Relaxed structures from a DFT study of the Σ7 (41-50)[0001] symmetric tilt grain boundary in hcp Hf

They can include metastable forms and reference structures, such as a clean host or a free molecule. Learned potentials proposed many of the starting structures, and made any amorphous part.

One form of the boundary (Hf80), relaxed in r2SCAN:
80
Lattice="5.0465 0 0 0 14.6573 0 0 0 24.4555" pbc="T T T"
Hf 2.523 0.281 0.355
Hf 2.523 11.775 0.787
Hf 0 2.056 0.88
Hf 2.523 8.493 1.038
Hf 0 13.493 1.441
Hf 2.523 5.272 1.599
Hf 0 10.211 1.691
Hf 0 7.047 2.123
Hf 2.523 2.283 2.856
Hf 0 4.188 3.157
Hf 2.523 13.779 3.308
Hf 2.523 10.526 3.561
Hf 2.523 7.382 3.861
Hf 0 0.787 3.975
Hf 0 12.232 4.204
Hf 0 9.096 4.483
Hf 2.523 4.596 4.896
Hf 0 6.469 5.815
Hf 0 3.2 5.945
Hf 2.523 0.874 6.117
Hf 2.523 12.233 6.085
Hf 2.523 8.875 6.389
Hf 0 10.735 6.947
Hf 0 13.703 6.904
Hf 2.523 3.406 7.759
Hf 2.523 6.375 7.802
Hf 0 1.546 8.318
Hf 0 4.904 8.621
Hf 0 8.203 8.589
Hf 2.523 10.529 8.762
Hf 2.523 13.798 8.891
Hf 0 11.925 9.811
Hf 2.523 1.768 10.223
Hf 2.523 4.904 10.502
Hf 2.523 8.116 10.731
Hf 0 0.053 10.845
Hf 0 3.197 11.145
Hf 0 6.45 11.398
Hf 2.523 11.516 11.55
Hf 0 9.611 11.85
Hf 2.523 14.376 12.583
Hf 2.523 2.882 13.015
Hf 0 12.601 13.108
Hf 2.523 6.165 13.265
Hf 0 1.164 13.669
Hf 2.523 9.385 13.827
Hf 0 4.447 13.919
Hf 0 7.61 14.351
Hf 2.523 12.375 15.084
Hf 0 10.47 15.385
Hf 2.523 0.879 15.536
Hf 2.523 4.132 15.789
Hf 2.523 7.276 16.089
Hf 0 13.87 16.203
Hf 0 2.425 16.432
Hf 0 5.561 16.711
Hf 2.523 10.061 17.123
Hf 0 8.188 18.043
Hf 0 11.457 18.172
Hf 2.523 2.425 18.313
Hf 2.523 13.783 18.345
Hf 2.523 5.782 18.617
Hf 0 0.954 19.132
Hf 0 3.922 19.175
Hf 2.523 8.283 20.03
Hf 2.523 11.251 19.987
Hf 0 13.111 20.545
Hf 0 6.455 20.817
Hf 0 9.753 20.849
Hf 2.523 4.128 20.989
Hf 2.523 0.859 21.119
Hf 0 2.733 22.038
Hf 2.523 12.89 22.451
Hf 2.523 9.754 22.73
Hf 2.523 6.541 22.959
Hf 0 14.604 23.073
Hf 0 11.46 23.373
Hf 0 8.207 23.626
Hf 2.523 3.141 23.777
Hf 0 5.046 24.078

One form of the boundary (Hf84), relaxed in r2SCAN:
84
Lattice="5.0465 0 0 0 14.6573 0 0 0 25.6264" pbc="T T T"
Hf 0.006 7.71 0.312
Hf 2.529 14.276 0.304
Hf 0.003 4.508 0.688
Hf 0.004 1.337 0.969
Hf 2.526 11.164 1.178
Hf 0.005 12.927 1.581
Hf 2.524 8.085 2.212
Hf 0.001 9.988 2.547
Hf 2.526 4.899 2.588
Hf 2.527 1.707 2.812
Hf 0.006 6.569 3.302
Hf 2.507 13.272 3.273
Hf 0 3.374 3.536
Hf 0.001 0.31 3.834
Hf 2.515 10.421 4.297
Hf 5.018 12.328 5.205
Hf 0.028 9.005 5.33
Hf 2.528 3.403 5.4
Hf 2.542 6.713 5.435
Hf 2.632 0.073 5.746
Hf 0.019 4.887 6.242
Hf 5.043 1.914 6.304
Hf 2.527 9.242 7.125
Hf 2.504 12.216 7.187
Hf 4.938 7.402 7.683
Hf 5.042 10.732 8.029
Hf 5.028 14.042 7.994
Hf 2.495 1.676 8.099
Hf 2.552 4.999 8.224
Hf 0.008 3.092 9.132
Hf 2.522 7.639 9.595
Hf 2.523 10.702 9.893
Hf 2.517 13.897 10.128
Hf 0.016 5.943 10.156
Hf 5.043 9.036 10.617
Hf 5.043 12.228 10.841
Hf 2.523 2.66 10.883
Hf 5.045 0.756 11.217
Hf 2.519 5.599 11.849
Hf 5.044 3.835 12.251
Hf 2.52 8.666 12.46
Hf 2.52 11.837 12.741
Hf 2.517 0.382 13.117
Hf 5.041 6.947 13.125
Hf 5.043 10.149 13.501
Hf 5.043 13.32 13.782
Hf 2.52 3.494 13.991
Hf 5.042 1.73 14.394
Hf 2.522 6.572 15.026
Hf 5.046 4.669 15.36
Hf 2.52 9.758 15.401
Hf 2.52 12.95 15.625
Hf 2.54 1.385 16.086
Hf 5.04 8.089 16.115
Hf 0 11.284 16.349
Hf 5.046 14.347 16.648
Hf 2.531 4.237 17.11
Hf 0.029 2.33 18.018
Hf 5.019 5.652 18.143
Hf 2.505 7.944 18.249
Hf 2.518 11.254 18.213
Hf 2.414 14.584 18.559
Hf 5.027 9.77 19.056
Hf 0.004 12.744 19.118
Hf 2.52 5.415 19.938
Hf 2.542 2.441 20
Hf 0.109 7.255 20.497
Hf 0.018 0.615 20.807
Hf 0.005 3.926 20.842
Hf 2.551 12.981 20.912
Hf 2.495 9.658 21.037
Hf 5.039 11.565 21.945
Hf 2.524 7.018 22.408
Hf 2.523 3.955 22.706
Hf 2.53 0.76 22.941
Hf 5.03 8.714 22.969
Hf 0.004 5.622 23.43
Hf 0.003 2.429 23.654
Hf 2.524 11.998 23.696
Hf 0.001 13.901 24.03
Hf 2.528 9.059 24.662
Hf 0.003 10.822 25.064
Hf 2.527 5.992 25.273
Hf 2.527 2.82 25.554

One form of the boundary (Hf88), relaxed in r2SCAN:
88
Lattice="5.0465 0 0 0 14.6573 0 0 0 26.7915" pbc="T T T"
Hf 2.541 3.367 0.083
Hf 2.549 0.21 0.554
Hf 0.023 5.05 0.839
Hf 0.011 1.911 1.223
Hf 2.537 11.694 1.212
Hf 2.537 8.648 1.632
Hf 0.019 13.392 1.724
Hf 0.013 7.426 2.777
Hf 4.963 10.484 2.778
Hf 2.556 5.484 2.936
Hf 2.529 2.217 2.984
Hf 2.588 13.678 3.354
Hf 0.029 3.737 3.884
Hf 4.963 0.79 4.084
Hf 2.606 8.119 4.536
Hf 2.495 11.066 4.736
Hf 4.982 6.349 5.266
Hf 5.041 9.546 5.636
Hf 5.014 12.813 5.684
Hf 2.511 0.098 5.843
Hf 2.607 3.155 5.842
Hf 2.504 6.063 6.896
Hf 5.033 1.32 6.988
Hf 5.033 4.365 7.408
Hf 2.513 9.239 7.397
Hf 2.501 12.379 7.781
Hf 5.021 7.539 8.066
Hf 5.029 10.696 8.537
Hf 2.511 0.935 8.706
Hf 2.51 3.947 9.129
Hf 5.023 13.741 9.088
Hf 2.506 7.168 9.849
Hf 5.031 2.269 9.909
Hf 5.031 5.388 10.355
Hf 2.505 10.319 10.351
Hf 2.504 13.401 10.952
Hf 5.027 8.585 11.064
Hf 2.508 1.94 11.66
Hf 5.028 11.667 11.665
Hf 2.507 5.059 12.107
Hf 5.029 0.161 12.167
Hf 5.033 3.381 12.886
Hf 2.5 8.245 12.928
Hf 5.034 6.394 13.309
Hf 2.506 11.29 13.479
Hf 2.498 14.447 13.95
Hf 5.024 9.607 14.234
Hf 2.509 2.964 14.608
Hf 5.036 12.747 14.619
Hf 2.51 6.009 15.027
Hf 5.027 1.265 15.12
Hf 0.083 4.174 16.174
Hf 5.034 7.231 16.173
Hf 2.491 9.173 16.332
Hf 2.517 12.44 16.38
Hf 2.458 0.979 16.75
Hf 5.018 10.92 17.28
Hf 0.083 13.867 17.48
Hf 2.44 6.539 17.932
Hf 2.552 3.591 18.131
Hf 0.065 8.308 18.662
Hf 0.006 5.111 19.031
Hf 0.032 1.845 19.08
Hf 2.44 11.502 19.238
Hf 2.536 14.56 19.238
Hf 2.543 8.594 20.291
Hf 0.013 13.338 20.384
Hf 2.534 5.418 20.792
Hf 0.014 10.292 20.804
Hf 2.546 2.279 21.177
Hf 0.025 7.118 21.461
Hf 0.018 3.961 21.933
Hf 2.536 13.723 22.102
Hf 0.023 0.916 22.483
Hf 2.536 10.71 22.525
Hf 2.541 7.489 23.245
Hf 0.016 12.388 23.304
Hf 2.541 4.339 23.747
Hf 0.015 9.269 23.751
Hf 2.542 1.256 24.347
Hf 0.019 6.073 24.46
Hf 0.018 2.99 25.06
Hf 2.539 12.717 25.056
Hf 2.539 9.598 25.503
Hf 0.018 14.497 25.563
Hf 2.547 6.412 26.324
Hf 0.013 11.276 26.282
Hf 0.013 8.263 26.705

The cleaved cell (Hf80, net moment 3 μB), relaxed in r2SCAN:
80
Lattice="5.0465 0 0 0 14.6573 0 0 0 37.4555" pbc="T T F"
Hf 2.526 6.561 6.867
Hf 2.526 9.509 7.365
Hf 0.003 4.611 7.464
Hf 0.003 7.817 7.92
Hf 2.526 12.799 7.916
Hf 2.526 1.349 8.467
Hf 0.003 11.021 8.502
Hf 0.003 14.191 9.08
Hf 2.526 4.389 9.152
Hf 0.003 2.707 9.706
Hf 2.526 7.577 9.73
Hf 2.526 10.707 10.231
Hf 0.003 5.814 10.287
Hf 2.526 13.866 10.794
Hf 0.003 8.964 10.878
Hf 2.526 2.287 11.477
Hf 0.003 12.097 11.466
Hf 0.003 0.537 12.09
Hf 2.526 5.447 12.103
Hf 0.003 3.7 12.689
Hf 2.526 8.614 12.693
Hf 0.003 6.859 13.286
Hf 2.526 11.754 13.273
Hf 2.526 0.211 13.888
Hf 0.003 10.005 13.897
Hf 2.526 3.352 14.504
Hf 0.003 13.132 14.505
Hf 0.003 1.61 15.099
Hf 2.526 6.509 15.109
Hf 0.003 4.759 15.704
Hf 2.526 9.654 15.714
Hf 0.003 7.904 16.316
Hf 2.526 12.783 16.316
Hf 2.526 1.262 16.915
Hf 0.003 11.043 16.929
Hf 2.526 4.408 17.519
Hf 0.003 14.183 17.527
Hf 0.003 2.666 18.119
Hf 2.526 7.55 18.126
Hf 0.003 5.806 18.72
Hf 2.526 10.686 18.735
Hf 0.003 8.942 19.33
Hf 2.526 13.826 19.337
Hf 2.526 2.309 19.929
Hf 0.003 12.084 19.937
Hf 0.003 0.573 20.54
Hf 2.526 5.45 20.526
Hf 0.003 3.709 21.14
Hf 2.526 8.588 21.14
Hf 0.003 6.838 21.741
Hf 2.526 11.734 21.752
Hf 0.003 9.984 22.347
Hf 2.526 0.225 22.356
Hf 2.526 3.36 22.95
Hf 0.003 13.14 22.952
Hf 0.003 1.623 23.568
Hf 2.526 6.487 23.559
Hf 0.003 4.738 24.182
Hf 2.526 9.633 24.17
Hf 0.003 7.879 24.763
Hf 2.526 12.792 24.766
Hf 2.526 1.298 25.365
Hf 0.003 11.045 25.353
Hf 2.526 4.396 25.99
Hf 0.003 14.206 25.979
Hf 2.526 7.528 26.577
Hf 0.003 2.627 26.661
Hf 0.003 5.786 27.224
Hf 2.526 10.678 27.169
Hf 0.003 8.915 27.725
Hf 2.526 13.785 27.749
Hf 0.003 12.103 28.303
Hf 2.526 2.301 28.376
Hf 0.003 0.486 28.989
Hf 2.526 5.471 28.954
Hf 0.003 3.693 29.54
Hf 2.526 8.675 29.536
Hf 2.526 11.882 29.991
Hf 0.003 6.983 30.09
Hf 0.003 9.931 30.589

The cleaved cell (Hf80, net moment 3.4 μB), relaxed in r2SCAN under constraints:
80
Lattice="5.0465 0 0 0 14.6573 0 0 0 37.4555" pbc="T T F"
Hf 2.523 6.139 6.825
Hf 2.523 9.114 7.333
Hf 0 4.148 7.434
Hf 0 7.394 7.837
Hf 2.523 12.439 7.898
Hf 2.523 0.992 8.416
Hf 0 10.661 8.442
Hf 2.523 3.968 9.125
Hf 0 13.84 9.097
Hf 0 2.275 9.729
Hf 2.523 7.179 9.672
Hf 0 5.402 10.213
Hf 2.523 10.357 10.19
Hf 0 8.596 10.742
Hf 2.523 13.525 10.762
Hf 0 11.763 11.427
Hf 2.523 1.862 11.488
Hf 2.523 5.02 12.047
Hf 0 0.11 12.233
Hf 2.523 8.262 12.566
Hf 0 3.269 12.688
Hf 0 6.491 13.124
Hf 2.523 11.457 13.226
Hf 0 9.685 13.723
Hf 2.523 14.461 14.046
Hf 2.523 2.906 14.539
Hf 0 12.689 14.693
Hf 2.523 6.148 14.926
Hf 0 1.164 15.298
Hf 0 4.447 15.549
Hf 2.523 9.385 15.456
Hf 0 7.61 15.981
Hf 2.523 12.375 16.714
Hf 0 10.47 17.014
Hf 2.523 0.879 17.166
Hf 2.523 4.132 17.419
Hf 2.523 7.276 17.719
Hf 0 13.87 17.832
Hf 0 2.425 18.062
Hf 0 5.561 18.34
Hf 2.523 10.061 18.753
Hf 0 8.188 19.672
Hf 0 11.457 19.802
Hf 2.523 2.425 19.943
Hf 2.523 13.783 19.974
Hf 2.523 5.782 20.246
Hf 0 0.954 20.762
Hf 0 3.922 20.805
Hf 2.523 11.251 21.616
Hf 2.523 8.283 21.659
Hf 0 13.111 22.175
Hf 0 6.455 22.446
Hf 0 9.753 22.478
Hf 2.523 4.128 22.619
Hf 2.523 0.859 22.749
Hf 0 2.733 23.668
Hf 2.523 12.89 24.081
Hf 2.523 9.754 24.359
Hf 2.523 6.541 24.588
Hf 0 14.604 24.702
Hf 0 11.46 25.002
Hf 0 8.207 25.255
Hf 2.523 3.141 25.407
Hf 0 5.046 25.707
Hf 2.523 0.281 26.44
Hf 2.523 11.775 26.872
Hf 0 2.056 26.965
Hf 2.523 8.493 27.123
Hf 2.523 5.377 27.587
Hf 0 13.473 27.561
Hf 0 10.247 27.821
Hf 0 7.094 28.183
Hf 2.523 2.373 28.7
Hf 0 4.285 29.106
Hf 2.523 13.731 29.311
Hf 2.523 10.369 29.669
Hf 0 0.97 29.801
Hf 2.523 7.104 29.903
Hf 0 12.038 30.292
Hf 0 9.077 30.63

The cleaved cell (Hf80, net moment 3.1 μB), relaxed in r2SCAN under constraints:
80
Lattice="5.0465 0 0 0 14.6573 0 0 0 37.4555" pbc="T T F"
Hf 2.523 3.885 6.787
Hf 2.523 6.859 7.201
Hf 0 1.891 7.476
Hf 0 5.163 7.748
Hf 2.523 10.384 7.819
Hf 0 8.495 8.243
Hf 2.523 13.607 8.371
Hf 0 11.775 8.957
Hf 2.523 1.832 9.182
Hf 2.523 5.011 9.596
Hf 0 0.131 9.836
Hf 2.523 8.227 9.998
Hf 0 3.268 10.233
Hf 0 6.469 10.606
Hf 2.523 11.481 10.651
Hf 0 9.657 11.169
Hf 2.523 14.418 11.615
Hf 2.523 2.896 12.095
Hf 0 12.623 12.247
Hf 2.523 6.157 12.435
Hf 0 1.164 12.815
Hf 2.523 9.385 12.973
Hf 0 4.447 13.066
Hf 0 7.61 13.498
Hf 2.523 12.375 14.231
Hf 0 10.47 14.531
Hf 2.523 0.879 14.683
Hf 2.523 4.132 14.936
Hf 2.523 7.276 15.236
Hf 0 13.87 15.35
Hf 0 2.425 15.579
Hf 0 5.561 15.857
Hf 2.523 10.061 16.27
Hf 0 8.188 17.19
Hf 0 11.457 17.319
Hf 2.523 2.425 17.46
Hf 2.523 13.783 17.492
Hf 2.523 5.782 17.763
Hf 0 0.954 18.279
Hf 0 3.922 18.322
Hf 2.523 11.251 19.134
Hf 2.523 8.283 19.177
Hf 0 13.111 19.692
Hf 0 6.455 19.964
Hf 0 9.753 19.995
Hf 2.523 4.128 20.136
Hf 2.523 0.859 20.266
Hf 0 2.733 21.185
Hf 2.523 12.89 21.598
Hf 2.523 9.754 21.877
Hf 2.523 6.541 22.106
Hf 0 14.604 22.22
Hf 0 11.46 22.52
Hf 0 8.207 22.772
Hf 2.523 3.141 22.924
Hf 0 5.046 23.224
Hf 2.523 0.281 23.958
Hf 2.523 11.775 24.39
Hf 0 2.056 24.482
Hf 2.523 8.493 24.64
Hf 0 13.486 25.02
Hf 2.523 5.294 25.209
Hf 0 10.225 25.361
Hf 0 7.089 25.84
Hf 2.523 2.328 26.286
Hf 0 4.152 26.804
Hf 2.523 13.798 26.85
Hf 2.523 10.597 27.223
Hf 0 0.898 27.458
Hf 2.523 7.46 27.619
Hf 0 12.34 27.859
Hf 0 9.161 28.274
Hf 2.523 4.446 28.498
Hf 0 6.278 29.084
Hf 2.523 1.167 29.212
Hf 0 3.056 29.636
Hf 2.523 12.492 29.708
Hf 2.523 9.22 29.979
Hf 0 14.188 30.254
Hf 0 11.213 30.669
